Relaxed structures: Pm-3m ScAl3(110) on Ia-3 In2O3(110)

6 cells of ScAl3(110) on 2 of In2O3(110), with [1-12] along [001]; the film is strained by +1.6% and +1.6% in the plane and −0.5% along its normal. The learned potential PET-MAD placed the film on the substrate, for up to three pairs of terminations. DFT then relaxed up to 6 Å on each side of the interface, with the rest of the substrate held and the rest of the film rigid, and the same atoms of each slab alone.

The interface (72 Al, 96 In, 144 O and 24 Sc atoms), relaxed in r2SCAN+rVV10:
336
Lattice="5.8603 8.2877 0 -11.7205 8.2877 0 0 0 46.08" pbc="T T F"
O -0.819 2.082 7.111
O -3.553 4.043 7.053
O -3.749 10.369 7.111
O -6.483 12.331 7.053
O -6.125 6.654 7.282
O 2.666 6.654 7.282
O -8.45 10.033 7.283
O 0.341 10.033 7.283
In 1.256 2.319 7.351
In -1.674 10.606 7.351
In -1.455 4.167 7.472
In -7.332 8.286 7.465
In 1.458 8.286 7.465
In -4.385 12.454 7.472
O 0.714 4.318 7.564
In -4.141 6.015 7.642
O -2.014 6.248 7.585
O -2.216 12.606 7.564
In -7.071 14.303 7.642
O -4.945 14.536 7.585
In -7.147 11.259 8.793
In 1.644 11.259 8.793
O -8.372 7.234 8.979
O 0.418 7.234 8.979
O -6.305 9.247 9.038
O 2.485 9.247 9.038
In -1.257 1.316 9.128
In -7.124 5.467 9.054
In 1.667 5.467 9.054
O -10.742 9.484 9.074
O -1.951 9.484 9.074
In -4.188 9.604 9.128
O -5.062 4.884 9.283
O -3.89 7.501 9.277
O 4.901 7.501 9.277
O -7.992 13.172 9.283
O -2.092 3.355 9.359
In -1.678 7.342 9.375
O -5.022 11.643 9.359
In -4.608 15.63 9.375
O 0.862 4.142 10.574
O -8.1 10.582 10.634
O 0.691 10.582 10.634
O -2.068 12.43 10.574
In -7.53 8.429 10.711
In 1.261 8.429 10.711
O -2.258 5.861 10.878
In -4.413 6.213 10.937
In 4.378 6.213 10.937
O -5.188 14.149 10.878
O -6.556 6.554 10.973
O 2.234 6.554 10.973
In -10.249 10.348 10.972
In -1.459 10.348 10.972
O -0.678 1.843 11.206
In -1.255 3.996 11.187
O -3.608 10.131 11.206
In -4.185 12.284 11.187
O -9.623 8.263 11.258
O -0.832 8.263 11.258
In -7.129 5.041 12.479
In 1.662 5.041 12.479
O -4.903 4.938 12.62
O -3.783 7.531 12.556
O 5.007 7.531 12.556
O -6.713 9.043 12.56
O 2.077 9.043 12.56
O -7.833 13.225 12.62
In -1.662 6.974 12.72
In -7.522 11.118 12.72
In 1.269 11.118 12.72
In -4.592 15.261 12.72
O -2.501 3.239 12.819
O -5.431 11.527 12.819
O 1.973 2.9 12.879
O -0.429 5.159 12.883
O -0.957 11.188 12.879
O -3.36 13.447 12.883
In -1.662 1.175 12.96
In -4.592 9.463 12.96
O -9.481 8.175 14.191
O -0.69 8.175 14.191
O -6.818 6.181 14.254
O 1.973 6.181 14.254
In -4.592 6.355 14.273
In 4.199 6.355 14.273
O -0.429 2.224 14.45
In -1.465 4.144 14.514
In -7.325 8.288 14.514
In 1.465 8.288 14.514
O -3.359 10.512 14.45
In -4.395 12.431 14.514
O -2.501 6.064 14.578
O -5.431 14.351 14.578
O -5.17 8.401 14.837
O 3.62 8.401 14.837
In -10.059 10.221 14.755
In -1.269 10.221 14.755
O -7.833 10.394 14.774
O 0.957 10.394 14.774
O -2.501 3.129 16.145
O -4.903 5.387 16.148
In -10.059 7.113 16.068
In -1.269 7.113 16.068
O -5.431 11.416 16.145
O -7.833 13.675 16.148
O -0.429 5.049 16.208
O -3.36 13.336 16.208
In -1.269 1.314 16.308
In -7.129 5.458 16.308
In 1.662 5.458 16.308
In -4.199 9.601 16.308
O 1.973 3.35 16.408
O -0.957 11.638 16.408
In -4.592 3.247 16.549
O -7.937 7.533 16.468
O 0.853 7.533 16.468
O -10.867 9.045 16.472
O -2.077 9.045 16.472
In -7.522 11.534 16.549
O -2.24 6.439 17.843
O -5.007 8.286 17.779
O 3.783 8.286 17.779
O -5.17 14.727 17.843
In -1.662 4.283 17.862
In -4.592 12.57 17.862
O -8.1 10.023 18.039
O 0.69 10.023 18.039
In 1.465 2.072 18.103
In -4.395 6.216 18.103
In 4.395 6.216 18.103
In -1.465 10.36 18.103
O -0.69 2.408 18.166
O -3.62 10.696 18.166
In -7.129 8.149 18.343
In 1.662 8.149 18.343
O -3.783 4.146 18.426
O -6.551 5.992 18.362
O 2.24 5.992 18.362
O -6.714 12.434 18.426
In -1.269 0.897 19.656
O 2.077 3.387 19.733
O -0.853 4.899 19.737
In -4.199 9.185 19.656
O -0.853 11.675 19.733
O -3.783 13.186 19.737
O -10.763 9.082 19.797
O -1.973 9.082 19.797
In -1.662 6.974 19.897
In -7.522 11.118 19.897
In 1.269 11.118 19.897
In -4.592 15.261 19.897
O -8.361 7.383 19.997
O 0.429 7.383 19.997
In -7.522 5.319 20.138
In 1.269 5.319 20.138
O -3.887 7.044 20.057
O 4.903 7.044 20.057
O -6.29 9.303 20.061
O 2.501 9.303 20.061
O -0.957 2.037 21.432
O -3.62 4.031 21.368
O -3.887 10.325 21.432
O -6.551 12.319 21.368
In 1.269 2.211 21.451
In -1.662 10.498 21.451
O -6.29 6.368 21.628
O 2.501 6.368 21.628
In -1.465 4.144 21.691
In -7.325 8.288 21.691
In 1.465 8.288 21.691
In -4.395 12.431 21.691
O -8.361 10.208 21.755
O 0.429 10.208 21.755
In -4.199 6.077 21.932
In -7.129 14.364 21.932
O 0.69 4.257 22.015
O -1.973 6.25 21.951
O -2.24 12.545 22.015
O -4.903 14.538 21.951
In -4.191 2.978 23.224
O -8.354 7.279 23.318
O 0.426 7.278 23.313
O -10.78 9.51 23.316
In -7.125 11.259 23.262
In -7.12 5.445 23.445
In 1.665 5.468 23.426
O -6.283 9.224 23.382
O 2.499 9.213 23.37
O -1.995 9.557 23.353
In -1.276 1.322 23.491
In -4.197 9.637 23.511
O -4.969 4.904 23.649
O -3.847 7.522 23.601
O 4.907 7.494 23.613
O -2.063 3.395 23.688
In -1.649 7.399 23.716
O -4.992 11.686 23.689
O -7.94 13.17 23.684
In -4.579 15.658 23.706
O 0.843 4.111 24.879
In -7.478 8.429 24.991
In 1.259 8.452 24.965
O 0.665 10.609 25.027
O -2.075 12.457 24.988
In -4.335 6.247 25.224
O -6.468 6.577 25.208
In -10.257 10.317 25.214
O -8.072 10.56 25.155
O -2.163 5.902 25.329
O 2.263 6.586 25.286
In -1.504 10.372 25.275
O -5.154 14.189 25.26
In -7.296 14.502 25.274
O -0.68 1.839 25.603
In -1.255 3.986 25.572
O -9.612 8.287 25.578
O -0.844 8.315 25.599
In -4.249 12.273 25.608
O -3.647 10.152 25.682
In 1.775 4.961 26.59
In -7.062 5.131 26.727
O 2.241 9.118 26.756
O -4.829 4.965 26.927
O -6.472 8.859 26.922
In 1.224 11.065 27.05
O -7.923 13.284 27.046
In -1.607 7.03 27.134
O 4.956 7.32 27.117
O -3.858 7.445 27.064
In -4.568 15.299 27.07
O 1.741 2.845 27.211
O -2.492 3.328 27.246
O -5.614 11.644 27.221
O -0.143 5.193 27.316
In -7.679 10.783 27.305
O -0.985 11.165 27.254
O -3.386 13.412 27.264
In -1.205 1.291 27.603
In -4.397 9.614 27.656
Al -6.932 7.623 28.118
Al 2.04 8.236 28.227
Al -4.339 6.193 28.261
Al 4.12 6.269 28.38
Al -2.851 3.95 28.891
Al -1.489 10.706 28.927
Al -6.009 12.256 28.884
Al 1.474 2.492 28.951
Al -2.786 13.518 28.981
Al 0.258 5.239 29.083
Al -9.269 8.031 29.25
Al -0.507 8.157 29.293
Al 1.133 10.156 30.182
Al 2.897 4.496 30.291
Sc -5.837 4.608 30.337
Al -2.96 8.714 30.33
Sc -0.073 0.444 30.355
Sc -7.733 10.112 30.4
Al -4.966 14.213 30.358
Al -0.875 3.22 30.473
Sc -2.059 5.998 30.509
Sc -3.863 11.391 30.523
Sc 1.929 7.203 30.555
Al -6.834 7.321 30.593
Al 4.395 6.653 31.815
Al 3.413 9.394 31.813
Al -1.411 10.773 31.796
Al -6.326 12.123 31.844
Al 1.484 2.468 31.875
Al -3.426 3.866 31.85
Al 0.449 5.217 31.936
Al -4.429 6.615 31.899
Al -9.29 8.038 31.924
Al -5.369 9.39 31.88
Al -2.446 13.551 31.859
Al -0.507 7.996 31.95
Al -0.01 0.408 33.28
Sc -0.979 3.159 33.332
Al -5.863 4.547 33.277
Sc 2.939 4.574 33.269
Al -1.975 5.946 33.335
Sc -6.839 7.319 33.35
Al 1.961 7.337 33.342
Sc -2.937 8.73 33.295
Al -7.814 10.095 33.297
Sc 0.991 10.092 33.258
Al -3.904 11.477 33.33
Sc -4.911 14.219 33.288
Al 1.459 2.497 34.774
Al -3.419 3.865 34.775
Al 0.488 5.246 34.775
Al -4.402 6.641 34.774
Al 4.395 6.628 34.775
Al -9.279 8.009 34.775
Al -0.495 8.023 34.774
Al -5.373 9.39 34.775
Al 3.412 9.404 34.774
Al -1.466 10.771 34.775
Al -6.355 12.166 34.774
Al -2.448 13.548 34.774
Sc -0.002 0.416 36.146
Sc -5.863 4.56 36.146
Sc -1.956 5.941 36.146
Sc 1.951 7.323 36.146
Sc -7.816 10.085 36.146
Sc -3.909 11.467 36.146
Al -0.977 3.183 36.211
Al 2.93 4.564 36.211
Al -6.837 7.326 36.211
Al -2.93 8.708 36.211
Al 0.976 10.089 36.211
Al -4.884 14.233 36.211
Al 1.47 2.475 37.702
Al -3.426 3.889 37.703
Al 0.481 5.271 37.703
Al -4.39 6.619 37.702
Al 4.388 6.652 37.703
Al -9.287 8.033 37.703
Al -0.484 8 37.702
Al -5.38 9.415 37.703
Al 3.423 9.381 37.702
Al -1.473 10.796 37.703
Al -6.344 12.144 37.702
Al -2.437 13.525 37.702
Al -0.001 0.421 39.055
Sc -0.977 3.18 39.078
Al -5.862 4.565 39.055
Sc 2.93 4.561 39.078
Al -1.955 5.946 39.055
Sc -6.837 7.324 39.078
Al 1.952 7.327 39.055
Sc -2.931 8.705 39.078
Al -7.815 10.09 39.055
Sc 0.976 10.086 39.078
Al -3.908 11.471 39.055
Sc -4.884 14.23 39.078

The strained slab of Pm-3m ScAl3(110) alone (72 Al and 24 Sc atoms), relaxed in r2SCAN+rVV10:
96
Lattice="5.8603 8.2877 0 -11.7205 8.2877 0 0 0 23.04" pbc="T T F"
Al 1.469 2.532 6.524
Al -3.388 3.808 6.524
Al 0.519 5.19 6.524
Al 4.426 6.571 6.524
Al -4.391 6.675 6.524
Al -9.248 7.952 6.524
Al -0.484 8.056 6.523
Al -5.341 9.334 6.524
Al 3.422 9.438 6.524
Al -1.434 10.715 6.524
Al -6.344 12.2 6.523
Al -2.438 13.582 6.523
Al -0.96 3.17 7.671
Al 2.947 4.551 7.671
Al -6.82 7.314 7.671
Al -2.913 8.695 7.671
Al 0.994 10.076 7.671
Al -4.867 14.22 7.672
Sc 0.017 0.407 7.9
Sc -5.843 4.551 7.901
Sc -1.937 5.932 7.901
Sc 1.971 7.313 7.901
Sc -7.797 10.076 7.9
Sc -3.89 11.457 7.901
Al 1.48 2.493 9.304
Al -3.399 3.847 9.305
Al 0.508 5.228 9.305
Al -4.38 6.636 9.304
Al 4.415 6.61 9.305
Al -9.259 7.991 9.305
Al -0.473 8.018 9.304
Al -5.353 9.372 9.305
Al 3.433 9.399 9.304
Al -1.446 10.753 9.305
Al -6.334 12.161 9.304
Al -2.427 13.543 9.304
Al 0.017 0.407 10.735
Sc -0.96 3.17 10.744
Al -5.843 4.551 10.735
Sc 2.947 4.551 10.744
Al -1.936 5.932 10.735
Sc -6.82 7.314 10.744
Al 1.971 7.314 10.735
Sc -2.913 8.695 10.744
Al -7.796 10.076 10.735
Sc 0.994 10.076 10.744
Al -3.89 11.457 10.735
Sc -4.867 14.22 10.744
Al 1.479 2.485 12.207
Al -3.399 3.853 12.208
Al 0.508 5.234 12.208
Al -4.381 6.629 12.207
Al 4.415 6.615 12.208
Al -9.259 7.997 12.208
Al -0.474 8.011 12.207
Al -5.352 9.378 12.208
Al 3.433 9.392 12.207
Al -1.445 10.759 12.208
Al -6.335 12.154 12.207
Al -2.428 13.536 12.207
Sc 0.018 0.404 13.579
Al -0.957 3.171 13.644
Sc -5.842 4.548 13.579
Al 2.95 4.552 13.644
Sc -1.935 5.929 13.579
Al -6.817 7.314 13.644
Sc 1.972 7.311 13.579
Al -2.91 8.696 13.644
Sc -7.796 10.073 13.579
Al 0.997 10.077 13.644
Sc -3.889 11.455 13.579
Al -4.864 14.221 13.644
Al 1.49 2.463 15.135
Al -3.406 3.877 15.136
Al 0.501 5.259 15.136
Al -4.37 6.607 15.135
Al 4.408 6.64 15.136
Al -9.266 8.021 15.136
Al -0.463 7.988 15.135
Al -5.359 9.402 15.136
Al 3.444 9.369 15.135
Al -1.452 10.784 15.136
Al -6.323 12.132 15.135
Al -2.416 13.513 15.135
Al 0.019 0.409 16.488
Sc -0.957 3.168 16.511
Sc 2.95 4.549 16.511
Al -5.841 4.553 16.488
Al -1.934 5.934 16.488
Sc -6.817 7.312 16.511
Al 1.973 7.315 16.488
Sc -2.91 8.693 16.511
Al -7.795 10.078 16.488
Sc 0.997 10.074 16.511
Al -3.888 11.459 16.488
Sc -4.864 14.218 16.511
